Relaxed point defects in SbAs2Se8W4 (P-1)

Each is one defect in a periodic cell, named by the atoms that it adds and removes. Nearby atoms may have rearranged, and its site needn't be the most stable one. Unless it was free, the lattice is the bulk crystal's, which may come from another functional.

One W vacancy (As12Sb6Se48W23, charge +2), relaxed in r2SCAN+rVV10:
89
Lattice="9.8619 -5.704 -0.3543 9.8617 5.7013 -0.427 5.2601 -1.0778 18.2054" pbc="T T T"
Sb 15.448 0.004 0.13
As 12.323 -2.063 0.223
As 12.359 1.977 0.179
As 9.011 3.629 0.311
As 9.066 -3.752 0.374
As 5.786 1.979 0.413
As 5.741 -2.068 0.512
Sb 8.88 -0.017 0.454
Sb 2.283 0.023 0.706
Se 16.269 -1.106 3.494
Se 14.627 1.776 3.558
Se 11.444 -3.946 3.689
Se 12.994 -1.063 3.69
Se 11.374 1.822 3.71
Se 9.76 4.688 3.728
Se 7.96 -3.97 3.771
Se 8.139 1.79 3.841
Se 3.252 -1.102 4.022
Se 6.56 -1.065 3.968
Se 4.847 1.767 3.952
Se 9.808 -1.216 4.051
W 17.95 -0.099 5.049
W 16.405 -2.954 5.203
W 14.736 -0.104 5.24
W 11.55 -5.778 5.336
W 13.158 -2.97 5.341
W 13.088 2.758 5.313
W 11.46 -0.016 5.425
W 9.818 2.791 5.436
W 6.479 -2.998 5.576
W 4.916 -0.11 5.642
W 8.237 -0.024 5.606
Se 19.749 -0.917 6.65
Se 14.858 -3.902 6.949
Se 11.516 -3.79 6.942
Se 16.452 -1.031 6.852
Se 14.788 1.802 6.917
Se 8.257 -3.847 7.038
Se 13.163 -1.04 6.996
Se 11.513 1.885 7.088
Se 8.254 1.91 7.218
Se 6.632 -1.063 7.256
Se 9.895 -0.867 7.283
Se 3.319 -1.009 7.384
Se 21.572 -0.034 10.031
Se 16.642 -2.886 10.248
Se 18.283 -0.037 10.16
Se 16.649 2.816 10.208
Se 14.998 -0.033 10.293
Se 13.358 2.817 10.34
Se 13.359 -2.886 10.373
Se 11.709 -0.036 10.423
Se 10.069 -2.887 10.503
Se 10.073 2.821 10.469
Se 8.421 -0.031 10.553
Se 5.135 -0.036 10.686
W 19.994 -0.971 11.773
W 18.358 1.873 11.82
W 16.704 -0.974 11.906
W 15.07 1.881 11.95
W 15.068 -3.827 11.988
W 13.419 -0.971 12.033
W 13.419 4.729 12
W 11.781 -3.822 12.115
W 11.782 1.875 12.081
W 10.13 -0.972 12.162
W 8.495 1.882 12.21
W 6.847 -0.97 12.296
Se 20.069 -2.865 13.441
Se 21.702 -0.01 13.362
Se 18.412 -0.019 13.498
Se 16.783 2.836 13.536
Se 16.779 -2.869 13.58
Se 15.126 -0.009 13.624
Se 15.127 -5.72 13.665
Se 13.492 -2.864 13.702
Se 13.491 2.835 13.674
Se 10.204 -2.866 13.838
Se 11.837 -0.019 13.758
Se 8.555 -0.007 13.886
Sb 23.077 -1.123 16.724
As 19.619 0.929 16.899
As 19.605 -3.135 16.979
Sb 16.49 -1.126 17.001
As 16.324 -4.789 17.083
As 16.322 2.579 17.112
As 13.062 0.88 17.154
As 13.038 -3.152 17.289
Sb 9.904 -1.137 17.277

One W vacancy (As12Sb6Se48W23, charge -2), relaxed in r2SCAN+rVV10:
89
Lattice="9.8619 -5.704 -0.3543 9.8617 5.7013 -0.427 5.2601 -1.0778 18.2054" pbc="T T T"
Sb 15.249 0.03 0.222
As 12.204 2.054 0.251
As 12.167 -2.072 0.369
As 8.872 3.635 0.434
As 8.926 -3.696 0.523
As 5.634 2.054 0.535
As 5.574 -2.075 0.642
Sb 8.698 0.052 0.606
Sb 2.11 0.01 0.803
Se 19.687 -0.932 3.497
Se 16.345 -1.096 3.552
Se 14.729 1.781 3.62
Se 13.082 -1.047 3.69
Se 11.437 1.842 3.737
Se 11.51 -3.931 3.775
Se 9.834 -1.082 3.866
Se 8.186 1.849 3.86
Se 8.117 -3.937 3.952
Se 6.595 -1.062 3.969
Se 4.898 1.776 4.01
Se 3.317 -1.092 4.053
W 16.46 -2.957 5.247
W 17.951 -0.072 5.177
W 14.792 -0.121 5.293
W 13.161 2.759 5.337
W 11.695 -5.762 5.437
W 13.192 -2.926 5.357
W 11.505 -0.054 5.413
W 8.302 -0.038 5.544
W 9.88 2.803 5.468
W 6.563 -2.95 5.64
W 4.987 -0.122 5.681
Se 19.82 -0.92 6.702
Se 16.466 -1.076 6.928
Se 14.855 1.799 6.944
Se 14.884 -3.903 6.972
Se 13.199 -1.041 7.02
Se 11.619 -3.902 7.053
Se 9.956 -1.047 7.105
Se 11.577 1.858 7.079
Se 8.232 -3.928 7.242
Se 8.323 1.863 7.216
Se 6.72 -1.041 7.271
Se 3.437 -1.06 7.44
Se 21.595 -0.046 9.933
Se 18.303 -0.05 10.063
Se 16.666 2.803 10.112
Se 16.662 -2.902 10.156
Se 15.017 -0.047 10.2
Se 13.377 2.803 10.249
Se 13.377 -2.9 10.279
Se 11.728 -0.05 10.325
Se 10.089 -2.901 10.407
Se 10.092 2.806 10.375
Se 8.447 -0.047 10.454
Se 5.157 -0.048 10.591
W 20.016 -0.984 11.678
W 18.374 1.86 11.724
W 16.727 -0.988 11.811
W 15.085 -3.84 11.896
W 13.439 -0.987 11.941
W 15.089 1.867 11.858
W 13.439 4.715 11.906
W 11.802 -3.837 12.021
W 11.801 1.861 11.987
W 10.151 -0.987 12.068
W 8.514 1.864 12.117
W 6.869 -0.985 12.2
Se 21.722 -0.023 13.277
Se 20.088 -2.877 13.355
Se 18.435 -0.032 13.408
Se 16.798 -2.88 13.494
Se 15.148 -0.024 13.538
Se 16.803 2.826 13.451
Se 15.149 -5.734 13.576
Se 13.51 -2.877 13.622
Se 13.509 2.823 13.589
Se 11.859 -0.032 13.669
Se 10.222 -2.879 13.75
Se 8.576 -0.023 13.799
Sb 22.93 -1.086 16.882
As 19.46 0.973 16.952
As 19.411 -3.124 17.05
As 16.124 2.596 17.136
As 16.166 -4.758 17.182
Sb 16.322 -1.115 17.169
As 12.887 0.942 17.237
As 12.879 -3.112 17.423
Sb 9.772 -1.105 17.421

One W vacancy (As12Sb6Se48W23, charge -4, atomic moments summing to 1.6 μB), relaxed in r2SCAN+rVV10:
89
Lattice="9.8619 -5.704 -0.3543 9.8617 5.7013 -0.427 5.2601 -1.0778 18.2054" pbc="T T T"
Sb 15.275 0.018 0.273
As 12.241 2.07 0.268
As 12.204 -2.087 0.419
As 8.9 3.603 0.42
As 5.683 2.061 0.543
As 8.976 -3.726 0.642
As 5.605 -2.079 0.708
Sb 8.743 0.092 0.752
Sb 2.134 0.001 0.87
Se 19.677 -0.963 3.486
Se 16.348 -1.079 3.564
Se 14.702 1.774 3.611
Se 13.084 -1.053 3.687
Se 11.426 1.835 3.739
Se 11.483 -3.92 3.77
Se 9.814 -1.055 3.824
Se 8.165 1.865 3.847
Se 8.14 -3.907 3.998
Se 6.6 -1.076 4.005
Se 4.89 1.768 4.001
Se 3.299 -1.089 4.067
W 17.983 -0.113 5.194
W 16.445 -2.961 5.25
W 14.777 -0.111 5.3
W 13.145 2.754 5.344
W 11.643 -5.789 5.441
W 13.19 -2.942 5.353
W 11.528 -0.06 5.398
W 8.297 0.019 5.543
W 9.858 2.794 5.47
W 6.518 -3.014 5.661
W 4.968 -0.117 5.688
Se 19.821 -0.957 6.727
Se 16.459 -1.069 6.932
Se 11.561 -3.87 7.024
Se 14.868 -3.905 6.983
Se 13.185 -1.053 7.016
Se 14.818 1.789 6.977
Se 9.928 -1.049 7.082
Se 11.56 1.832 7.074
Se 8.304 1.873 7.235
Se 8.23 -3.922 7.262
Se 6.726 -1.047 7.252
Se 3.41 -1.052 7.441
Se 21.589 -0.039 9.899
Se 18.299 -0.045 10.027
Se 16.658 -2.897 10.128
Se 16.662 2.806 10.078
Se 13.368 -2.896 10.246
Se 15.013 -0.043 10.168
Se 13.37 2.807 10.219
Se 11.724 -0.046 10.29
Se 10.086 2.809 10.343
Se 10.084 -2.895 10.376
Se 8.445 -0.043 10.417
Se 5.153 -0.042 10.559
W 20.01 -0.98 11.651
W 18.368 1.861 11.693
W 16.726 -0.979 11.783
W 15.083 1.869 11.829
W 15.077 -3.834 11.868
W 13.434 -0.983 11.914
W 13.433 4.721 11.876
W 11.797 -3.834 11.993
W 10.147 -0.978 12.038
W 11.797 1.863 11.96
W 8.509 1.863 12.09
W 6.868 -0.977 12.171
Se 20.082 -2.873 13.329
Se 21.719 -0.02 13.251
Se 18.433 -0.024 13.384
Se 16.798 2.831 13.421
Se 15.147 -5.728 13.548
Se 16.793 -2.874 13.466
Se 15.145 -0.02 13.514
Se 13.502 -2.872 13.599
Se 11.854 -0.027 13.643
Se 13.504 2.829 13.562
Se 10.216 -2.873 13.72
Se 8.573 -0.022 13.776
Sb 22.962 -1.065 16.942
As 19.51 0.969 16.986
As 19.437 -3.126 17.075
As 16.156 2.593 17.135
As 16.192 -4.77 17.242
As 12.912 0.925 17.219
Sb 16.334 -1.122 17.255
Sb 9.803 -1.112 17.48
As 12.951 -3.108 17.56

One W vacancy (As12Sb6Se48W23, charge -1, atomic moments summing to 0.8 μB), loosely relaxed in r2SCAN+rVV10:
89
Lattice="9.8619 -5.704 -0.3543 9.8617 5.7013 -0.427 5.2601 -1.0778 18.2054" pbc="T T T"
Sb 15.302 0.016 0.15
As 12.22 -2.094 0.316
As 12.266 2.043 0.256
As 8.971 -3.7 0.44
As 8.91 3.641 0.414
As 5.68 2.041 0.502
As 5.621 -2.083 0.601
Sb 8.747 0.028 0.553
Sb 2.15 0.035 0.712
Se 19.682 -0.962 3.469
Se 16.318 -1.106 3.555
Se 14.66 1.768 3.594
Se 13.035 -1.074 3.741
Se 11.403 1.809 3.747
Se 8.006 -3.987 3.813
Se 11.432 -3.881 3.861
Se 9.762 -1.119 3.939
Se 8.163 1.861 3.857
Se 6.568 -1.062 3.969
Se 4.872 1.778 4.026
Se 3.266 -1.069 4.085
W 17.98 -0.08 5.12
W 16.449 -2.961 5.257
W 14.769 -0.111 5.292
W 13.129 2.757 5.337
W 13.175 -2.967 5.41
W 11.622 -5.758 5.478
W 8.293 -0.008 5.528
W 11.49 -0.05 5.481
W 9.859 2.798 5.477
W 6.527 -3.01 5.598
W 4.965 -0.115 5.691
Se 19.782 -0.935 6.726
Se 16.484 -1.04 6.903
Se 14.833 1.804 6.938
Se 14.901 -3.913 7.004
Se 13.206 -1.038 7.047
Se 8.287 -3.848 7.107
Se 11.561 1.881 7.102
Se 11.654 -3.924 7.158
Se 6.719 -1.075 7.234
Se 9.966 -0.969 7.211
Se 8.313 1.857 7.237
Se 3.41 -1.058 7.442
Se 21.591 -0.044 9.951
Se 18.3 -0.043 10.082
Se 16.663 2.807 10.129
Se 16.66 -2.896 10.172
Se 15.015 -0.043 10.219
Se 13.375 -2.894 10.299
Se 11.727 -0.045 10.344
Se 13.375 2.806 10.265
Se 10.086 -2.896 10.424
Se 10.088 2.811 10.393
Se 8.442 -0.042 10.473
Se 5.154 -0.044 10.608
W 20.012 -0.979 11.692
W 18.372 1.866 11.74
W 16.725 -0.983 11.826
W 15.084 -3.835 11.91
W 15.087 1.87 11.873
W 13.435 4.719 11.92
W 11.798 -3.833 12.035
W 13.438 -0.982 11.957
W 11.798 1.866 12.001
W 10.149 -0.982 12.083
W 8.51 1.869 12.132
W 6.865 -0.981 12.214
Se 21.719 -0.019 13.29
Se 20.085 -2.871 13.367
Se 18.433 -0.026 13.421
Se 16.795 -2.875 13.507
Se 16.799 2.831 13.465
Se 15.145 -5.73 13.588
Se 13.507 -2.873 13.636
Se 15.147 -0.02 13.554
Se 13.507 2.827 13.601
Se 11.856 -0.025 13.683
Se 10.221 -2.874 13.763
Se 8.573 -0.02 13.812
Sb 22.98 -1.11 16.815
As 19.494 0.973 16.92
As 19.466 -3.147 16.997
As 16.203 -4.74 17.097
Sb 16.385 -1.11 17.144
As 16.176 2.568 17.134
As 12.943 0.933 17.225
As 12.914 -3.111 17.363
Sb 9.833 -1.116 17.364

One W vacancy (As12Sb6Se48W23, charge -3, atomic moments summing to 0.8 μB), relaxed in r2SCAN+rVV10:
89
Lattice="9.8619 -5.704 -0.3543 9.8617 5.7013 -0.427 5.2601 -1.0778 18.2054" pbc="T T T"
Sb 15.248 0.032 0.295
As 12.217 2.066 0.295
As 12.18 -2.069 0.439
As 8.872 3.62 0.457
As 8.94 -3.722 0.625
As 5.652 2.051 0.567
As 5.576 -2.076 0.704
Sb 8.707 0.078 0.726
Sb 2.111 0.007 0.898
Se 16.352 -1.091 3.549
Se 19.686 -0.932 3.489
Se 14.717 1.778 3.6
Se 13.091 -1.043 3.679
Se 11.431 1.829 3.731
Se 11.511 -3.914 3.774
Se 9.828 -1.078 3.823
Se 8.184 1.844 3.851
Se 8.143 -3.899 3.993
Se 6.588 -1.059 3.963
Se 4.907 1.773 3.992
Se 3.312 -1.099 4.051
W 16.464 -2.963 5.238
W 17.957 -0.072 5.176
W 13.214 -2.932 5.343
W 14.793 -0.115 5.287
W 13.151 2.745 5.33
W 11.688 -5.766 5.429
W 11.526 -0.064 5.396
W 8.278 -0.035 5.532
W 9.876 2.798 5.459
W 6.527 -2.958 5.641
W 4.982 -0.12 5.674
Se 19.822 -0.924 6.697
Se 16.468 -1.077 6.92
Se 11.604 -3.877 7.017
Se 14.889 -3.905 6.972
Se 13.2 -1.041 7.01
Se 14.839 1.794 6.955
Se 9.946 -1.068 7.086
Se 11.568 1.837 7.066
Se 8.225 -3.914 7.237
Se 8.323 1.854 7.206
Se 6.715 -1.033 7.263
Se 3.429 -1.065 7.428
Se 21.593 -0.043 9.906
Se 18.302 -0.047 10.035
Se 16.662 -2.901 10.131
Se 16.666 2.802 10.085
Se 15.016 -0.046 10.175
Se 13.374 2.803 10.224
Se 13.374 -2.901 10.252
Se 11.725 -0.05 10.298
Se 10.087 -2.9 10.383
Se 8.447 -0.047 10.426
Se 10.09 2.807 10.35
Se 5.155 -0.047 10.566
W 20.014 -0.982 11.655
W 18.372 1.859 11.7
W 16.728 -0.984 11.787
W 15.087 1.868 11.833
W 15.082 -3.839 11.872
W 13.437 -0.987 11.917
W 13.437 4.717 11.882
W 11.801 -3.837 11.998
W 10.149 -0.985 12.045
W 11.8 1.861 11.964
W 8.512 1.862 12.093
W 6.869 -0.984 12.176
Se 20.086 -2.876 13.332
Se 21.721 -0.023 13.254
Se 18.434 -0.03 13.386
Se 16.801 2.826 13.428
Se 16.797 -2.879 13.468
Se 15.146 -0.023 13.514
Se 15.148 -5.733 13.552
Se 13.508 -2.877 13.599
Se 11.858 -0.032 13.646
Se 13.508 2.824 13.565
Se 10.221 -2.879 13.727
Se 8.574 -0.023 13.776
Sb 22.931 -1.072 16.943
As 19.476 0.97 16.998
As 19.416 -3.118 17.104
Sb 16.317 -1.114 17.249
As 16.133 2.606 17.179
As 16.173 -4.765 17.264
As 12.891 0.924 17.253
As 12.911 -3.11 17.531
Sb 9.769 -1.108 17.482

One Sb vacancy (As12Sb5Se48W24, charge -1), relaxed in r2SCAN+rVV10:
89
Lattice="9.8619 -5.704 -0.3543 9.8617 5.7013 -0.427 5.2601 -1.0778 18.2054" pbc="T T T"
Sb 15.241 -0.015 0.115
As 12.177 -2.197 0.245
As 12.143 2.013 0.173
As 8.846 -3.527 0.262
Sb 8.637 -0.068 0.426
As 5.641 1.954 0.47
As 9.027 3.72 0.48
As 5.356 -2.043 0.594
Se 16.411 -1.058 3.578
Se 14.754 1.803 3.614
Se 13.12 -1.046 3.702
Se 11.471 -3.906 3.787
Se 9.84 -1.059 3.841
Se 11.464 1.804 3.753
Se 9.838 4.665 3.809
Se 8.183 -3.906 3.918
Se 8.184 1.806 3.879
Se 6.547 -1.043 3.959
Se 4.886 1.803 4.017
Se 3.25 -1.048 4.087
W 18.114 -0.092 5.178
W 16.465 -2.946 5.256
W 14.829 -0.089 5.299
W 13.178 2.762 5.344
W 13.176 -2.939 5.388
W 11.542 -0.087 5.434
W 11.544 -5.789 5.479
W 9.894 -2.948 5.518
W 9.892 2.766 5.482
W 6.606 -2.938 5.639
W 8.256 -0.089 5.559
W 4.963 -0.091 5.688
Se 19.824 -1.029 6.787
Se 16.534 -1.033 6.912
Se 14.887 -3.884 6.993
Se 13.252 -1.024 7.041
Se 14.891 1.824 6.952
Se 11.604 -3.876 7.132
Se 11.603 1.825 7.088
Se 9.962 -1.03 7.17
Se 8.316 1.821 7.218
Se 8.311 -3.878 7.255
Se 6.676 -1.027 7.296
Se 3.393 -1.032 7.432
Se 21.606 -0.044 9.99
Se 18.315 -0.048 10.118
Se 16.675 -2.904 10.199
Se 16.68 2.803 10.168
Se 13.391 -2.898 10.337
Se 15.026 -0.047 10.25
Se 13.388 2.802 10.295
Se 11.741 -0.054 10.382
Se 10.108 2.804 10.422
Se 10.101 -2.899 10.467
Se 8.458 -0.051 10.511
Se 5.167 -0.051 10.641
W 20.027 -0.986 11.724
W 18.387 1.861 11.779
W 15.101 -3.844 11.942
W 16.736 -0.99 11.853
W 15.099 1.868 11.903
W 13.451 -0.986 11.992
W 11.815 1.859 12.034
W 13.45 4.713 11.952
W 11.811 -3.834 12.075
W 10.166 -0.99 12.125
W 6.878 -0.987 12.249
W 8.53 1.865 12.157
Se 21.732 -0.024 13.326
Se 20.103 -2.877 13.4
Se 16.818 -2.884 13.528
Se 18.443 -0.038 13.455
Se 16.811 2.824 13.504
Se 15.156 -5.738 13.623
Se 15.162 -0.021 13.584
Se 13.522 2.821 13.635
Se 13.528 -2.88 13.67
Se 11.871 -0.031 13.725
Se 10.233 -2.88 13.809
Se 8.584 -0.02 13.848
As 15.92 -4.29 16.797
Sb 22.984 -1.138 16.831
Sb 16.136 -1.569 16.899
As 19.369 0.927 16.908
As 19.449 -3.207 16.984
As 13.01 0.999 17.247
As 12.581 -3.026 17.275
Sb 9.717 -1.077 17.307
As 16.304 2.646 17.255

One As vacancy (As11Sb6Se48W24, charge +1), relaxed in r2SCAN+rVV10:
89
Lattice="9.8619 -5.704 -0.3543 9.8617 5.7013 -0.427 5.2601 -1.0778 18.2054" pbc="T T T"
Sb 15.256 -0.12 0.032
As 11.959 -2.145 0.267
As 12.206 1.941 0.313
Sb 8.544 0.138 0.41
As 5.524 2.121 0.489
As 8.896 3.747 0.544
Sb 2.015 0.086 0.665
As 5.574 -2.187 0.783
Se 16.411 -1.05 3.547
Se 14.756 1.809 3.582
Se 13.122 -1.036 3.666
Se 11.46 1.815 3.731
Se 11.475 -3.893 3.754
Se 9.831 -1.037 3.795
Se 9.845 4.673 3.775
Se 8.184 -3.892 3.869
Se 6.552 -1.022 3.937
Se 8.182 1.822 3.858
Se 4.893 1.81 3.992
Se 3.264 -1.045 4.069
W 18.116 -0.078 5.133
W 16.466 -2.933 5.23
W 14.83 -0.081 5.264
W 13.181 2.767 5.315
W 11.55 -5.78 5.439
W 13.179 -2.926 5.35
W 11.54 -0.081 5.395
W 9.892 -2.932 5.471
W 8.259 -0.074 5.531
W 9.892 2.778 5.454
W 6.609 -2.927 5.598
W 4.967 -0.081 5.666
Se 19.826 -1.011 6.75
Se 16.539 -1.016 6.878
Se 14.897 1.832 6.917
Se 14.886 -3.87 6.967
Se 13.252 -1.015 7.006
Se 11.603 -3.865 7.09
Se 9.966 -1.022 7.134
Se 11.603 1.83 7.057
Se 8.315 -3.866 7.212
Se 8.318 1.835 7.193
Se 6.681 -1.02 7.267
Se 3.391 -1.024 7.404
Se 21.609 -0.052 10.008
Se 18.319 -0.059 10.14
Se 16.683 -2.909 10.227
Se 16.689 2.798 10.18
Se 15.037 -0.058 10.266
Se 13.394 2.795 10.31
Se 13.398 -2.907 10.354
Se 11.746 -0.058 10.399
Se 10.106 2.797 10.446
Se 10.108 -2.906 10.484
Se 8.463 -0.051 10.532
Se 5.175 -0.055 10.659
W 20.032 -0.993 11.746
W 18.392 1.853 11.796
W 16.744 -0.997 11.882
W 15.112 1.859 11.915
W 15.107 -3.849 11.966
W 13.458 -0.993 12.007
W 13.457 4.708 11.967
W 11.82 -3.841 12.094
W 10.169 -0.993 12.142
W 11.818 1.854 12.052
W 8.531 1.859 12.193
W 6.886 -0.993 12.269
Se 21.74 -0.032 13.342
Se 20.111 -2.882 13.422
Se 18.452 -0.041 13.478
Se 16.819 2.817 13.519
Se 15.165 -5.747 13.639
Se 16.813 -2.889 13.567
Se 15.163 -0.026 13.598
Se 13.535 2.814 13.636
Se 13.533 -2.882 13.689
Se 11.88 -0.036 13.737
Se 10.238 -2.888 13.817
Se 8.591 -0.032 13.872
Sb 22.84 -1.553 16.569
As 19.219 -3.215 16.923
As 16.134 -4.889 17.018
As 19.452 0.974 16.978
Sb 16.257 -1.087 17.079
As 12.459 -2.703 17.189
As 12.76 1.272 17.2
As 16.146 2.524 17.209
Sb 10.054 -1.264 17.367

One As vacancy (As11Sb6Se48W24, charge -1), loosely relaxed in r2SCAN+rVV10:
89
Lattice="9.8619 -5.704 -0.3543 9.8617 5.7013 -0.427 5.2601 -1.0778 18.2054" pbc="T T T"
As 7.758 -2.373 -0.244
As 11.819 -1.985 0.176
Sb 15.322 -0.056 0.153
As 12.171 2.04 0.219
As 5.369 2.217 0.324
Sb 8.586 0.538 0.385
As 8.812 3.438 0.422
Sb 2.049 0.096 0.569
As 5.574 -2.174 0.91
Se 16.405 -1.063 3.554
Se 14.751 1.792 3.59
Se 13.116 -1.049 3.677
Se 11.455 1.795 3.739
Se 11.465 -3.9 3.763
Se 9.825 -1.051 3.809
Se 9.829 4.652 3.77
Se 8.179 -3.903 3.88
Se 6.554 -1.036 3.948
Se 8.172 1.804 3.878
Se 4.893 1.797 3.994
Se 3.257 -1.058 4.069
W 18.11 -0.092 5.144
W 16.46 -2.946 5.248
W 14.826 -0.093 5.276
W 13.177 2.752 5.324
W 11.537 -5.795 5.441
W 13.176 -2.943 5.361
W 11.535 -0.096 5.412
W 9.887 -2.943 5.49
W 9.886 2.765 5.463
W 6.6 -2.943 5.611
W 8.257 -0.088 5.553
W 4.962 -0.095 5.672
Se 19.821 -1.025 6.756
Se 16.534 -1.027 6.89
Se 14.89 1.819 6.931
Se 14.879 -3.889 6.976
Se 13.25 -1.032 7.017
Se 11.599 -3.884 7.097
Se 11.599 1.819 7.067
Se 8.308 -3.882 7.224
Se 9.963 -1.037 7.153
Se 8.314 1.824 7.209
Se 6.671 -1.036 7.278
Se 3.382 -1.036 7.405
Se 21.601 -0.069 9.981
Se 18.318 -0.072 10.116
Se 16.678 -2.919 10.203
Se 15.033 -0.066 10.241
Se 16.682 2.784 10.157
Se 13.393 -2.924 10.325
Se 13.387 2.782 10.283
Se 11.743 -0.07 10.367
Se 10.104 2.784 10.425
Se 10.103 -2.926 10.453
Se 8.457 -0.063 10.503
Se 5.169 -0.065 10.632
W 20.03 -1.007 11.726
W 18.389 1.84 11.77
W 15.098 -3.861 11.941
W 16.74 -1.004 11.855
W 15.099 1.852 11.893
W 13.449 4.693 11.938
W 13.452 -1.011 11.975
W 11.818 1.84 12.028
W 11.815 -3.861 12.067
W 10.166 -1.014 12.105
W 6.879 -1.004 12.239
W 8.528 1.845 12.167
Se 21.741 -0.049 13.325
Se 20.11 -2.901 13.402
Se 16.807 -2.895 13.535
Se 18.449 -0.049 13.459
Se 16.813 2.807 13.491
Se 15.154 -5.761 13.613
Se 15.15 -0.036 13.566
Se 13.523 2.809 13.629
Se 13.522 -2.897 13.67
Se 11.872 -0.059 13.703
Se 10.238 -2.902 13.793
Se 8.593 -0.054 13.837
As 16.721 -4.754 16.619
As 18.88 -3.415 16.713
Sb 16.202 -0.919 16.98
As 12.599 1.235 17.005
As 19.521 1.019 17.074
As 16.061 2.551 17.103
Sb 9.894 -1.353 17.51
Sb 23.094 -0.386 17.469

One interstitial W atom (As12Sb6Se48W25, charge +2), relaxed in r2SCAN+rVV10:
91
Lattice="9.8619 -5.704 -0.3543 9.8617 5.7013 -0.427 5.2601 -1.0778 18.2054" pbc="T T T"
Sb 15.293 0.015 0.335
As 12.19 1.906 0.275
As 12.147 -2.001 0.372
As 8.933 -3.677 0.535
As 5.453 -1.931 0.533
Sb 8.725 -0.016 0.477
As 5.626 1.741 0.503
As 8.894 3.615 0.555
Sb 2.353 0.082 0.704
W 4.713 -0.058 2.058
Se 16.398 -1.052 3.495
Se 14.731 1.797 3.518
Se 13.092 -1.019 3.626
Se 11.419 -3.876 3.684
Se 11.436 1.807 3.681
Se 9.815 4.687 3.714
Se 8.14 -3.894 3.845
Se 6.551 -1.004 3.802
Se 9.823 -1.043 3.76
Se 8.178 1.831 3.776
Se 4.817 1.846 3.881
Se 3.224 -1.093 3.973
W 16.451 -2.954 5.148
W 18.091 -0.078 5.09
W 14.811 -0.081 5.21
W 13.12 -2.926 5.292
W 13.174 2.744 5.262
W 11.528 -5.754 5.366
W 9.858 -2.932 5.429
W 11.516 -0.075 5.358
W 9.871 2.788 5.391
W 6.553 -2.916 5.538
W 8.236 -0.049 5.457
W 4.939 -0.075 5.565
Se 19.814 -1.002 6.692
Se 16.515 -1.039 6.82
Se 14.852 -3.88 6.874
Se 14.88 1.833 6.876
Se 11.571 -3.868 7.045
Se 13.23 -1.016 6.96
Se 11.577 1.84 7.011
Se 9.927 -1.015 7.087
Se 8.291 1.842 7.131
Se 8.268 -3.857 7.165
Se 6.642 -0.995 7.178
Se 3.38 -1.014 7.313
Se 21.593 -0.047 10.033
Se 16.66 -2.899 10.243
Se 18.302 -0.05 10.161
Se 16.663 2.805 10.207
Se 15.016 -0.045 10.291
Se 13.373 2.805 10.339
Se 13.377 -2.9 10.375
Se 11.727 -0.048 10.422
Se 10.087 -2.901 10.508
Se 10.091 2.807 10.467
Se 8.441 -0.045 10.553
Se 5.152 -0.049 10.684
W 20.014 -0.986 11.771
W 18.369 1.861 11.819
W 16.724 -0.988 11.902
W 15.085 1.869 11.947
W 15.086 -3.841 11.986
W 13.438 -0.987 12.029
W 13.437 4.715 11.999
W 11.802 -3.837 12.116
W 11.798 1.864 12.08
W 10.151 -0.987 12.161
W 8.513 1.873 12.205
W 6.861 -0.987 12.292
Se 21.721 -0.025 13.369
Se 20.085 -2.875 13.45
Se 18.431 -0.033 13.497
Se 16.796 2.824 13.545
Se 16.796 -2.881 13.578
Se 15.143 -0.02 13.622
Se 15.145 -5.733 13.667
Se 13.513 -2.876 13.71
Se 13.507 2.823 13.677
Se 10.219 -2.883 13.838
Se 11.86 -0.03 13.757
Se 8.568 -0.017 13.878
Sb 9.791 -1.122 17.039
Sb 16.33 -1.15 16.997
Sb 22.954 -1.132 16.951
As 19.424 0.876 17.007
As 16.179 -4.713 17.215
As 19.473 -3.183 17.213
As 12.964 0.942 17.264
As 16.183 2.581 17.311
As 12.849 -3.16 17.38
